Relaxed crystal structures

CaAg2O4 (I41/a), relaxed in r2SCAN+rVV10:
{"group": "I4_1/a", "origin": 2, "cell": {"a": 5.9, "c": 10.036}, "sites": [["Ag", "8c", 0, 0, 0], ["Ca", "4b", 0, 0.25, 0.625], ["O", "16f", 0.1477, 0.0471, 0.8229]]}
